Relaxed structures: LaGaO3/NaSbO3 on NdGaO3(001)

Each layer is strained to the substrate's lattice, and an alloy is one ordered cell. In a superlattice, the layers' middles were held while the interfaces relaxed.

A superlattice of the two layers (Ga11La11Na13O72Sb13), relaxed in r2SCAN:
120
Lattice="5.47 0 0 0 5.47 0 0 0 46.4555" pbc="T T T"
O 3.949 1.274 0.377
O 4.241 3.987 0.385
O 0.331 0.063 1.959
La 5.439 2.633 2.005
O 2.396 2.785 1.951
La 2.735 5.4 2.004
O 3.996 1.286 3.676
O 4.19 4.013 3.67
Ga 5.462 0.008 3.918
Ga 2.745 2.75 3.966
O 1.272 1.485 4.199
O 1.469 4.212 4.198
La 2.709 0.103 5.893
O 3.097 2.704 5.9
La 0.032 2.84 5.894
O 5.113 5.436 5.884
O 1.228 1.51 7.56
O 1.507 4.245 7.56
Ga 0 0 7.843
Ga 2.735 2.735 7.843
O 3.963 1.225 8.126
O 4.242 3.96 8.126
O 0.365 0.043 9.803
La 5.438 2.62 9.803
O 2.37 2.778 9.803
La 2.767 5.355 9.803
O 3.963 1.225 11.481
O 4.242 3.96 11.481
Ga 0 0 11.764
Ga 2.735 2.735 11.764
O 1.228 1.51 12.047
O 1.507 4.245 12.047
La 2.703 0.115 13.724
O 3.1 2.692 13.724
La 0.032 2.85 13.724
O 5.105 5.427 13.724
O 1.215 1.523 15.401
O 1.51 4.25 15.389
Ga 5.465 0.001 15.676
Ga 2.741 2.741 15.676
O 4.247 3.957 15.937
O 3.949 1.213 15.958
O 0.353 0.011 17.614
La 5.458 2.647 17.6
O 2.401 2.785 17.614
La 2.765 5.381 17.68
O 4.067 1.321 19.3
O 4.201 3.997 19.341
Ga 2.724 2.718 19.565
Ga 0.018 5.469 19.568
O 1.265 1.46 19.763
O 1.421 4.148 19.814
Na 2.706 0.08 21.277
La 0.025 2.814 21.297
O 3.083 2.589 21.609
O 5.051 5.443 21.608
O 1.562 4.278 23.096
O 1.09 1.602 23.228
Sb 2.735 2.697 23.516
Sb 5.444 5.445 23.509
O 4.378 3.794 23.783
O 3.852 1.109 23.915
O 0.485 0.077 25.411
Na 5.433 2.515 25.432
O 2.25 2.885 25.415
Na 2.761 5.259 25.454
O 3.87 1.14 26.975
O 4.332 3.874 26.967
Sb 2.735 2.731 27.326
Sb 5.468 5.46 27.325
O 1.128 1.591 27.65
O 1.604 4.325 27.676
Na 2.694 0.197 29.245
O 3.222 2.605 29.228
Na 0.042 2.928 29.241
O 4.982 5.343 29.228
O 1.131 1.595 30.795
O 1.604 4.33 30.795
Sb 0 0 31.14
Sb 2.735 2.735 31.14
O 3.866 1.14 31.484
O 4.339 3.875 31.484
O 0.482 0.122 33.054
Na 5.429 2.538 33.054
O 2.253 2.857 33.054
Na 2.776 5.273 33.054
O 3.866 1.14 34.624
O 4.339 3.875 34.624
Sb 0 0 34.969
Sb 2.735 2.735 34.969
O 1.131 1.595 35.313
O 1.604 4.33 35.313
Na 2.694 0.197 36.883
O 3.217 2.613 36.883
Na 0.041 2.932 36.883
O 4.988 5.348 36.883
O 1.131 1.587 38.439
O 1.598 4.324 38.437
Sb 2.729 2.732 38.792
Sb 0 5.466 38.805
O 3.862 1.138 39.134
O 4.335 3.871 39.134
O 0.486 0.121 40.716
Na 5.418 2.527 40.709
O 2.227 2.859 40.689
Na 2.776 5.27 40.709
O 3.869 1.15 42.244
O 4.324 3.878 42.241
Sb 2.734 2.73 42.587
Sb 5.46 5.465 42.642
O 1.149 1.585 42.98
O 1.601 4.309 42.976
Na 2.699 0.169 44.525
O 3.233 2.612 44.501
Na 0.049 2.937 44.534
O 5 5.346 44.521
Ga 0.01 0.033 46.337
O 1.136 1.655 46.285
O 1.629 4.388 46.284
Sb 2.729 2.777 46.365
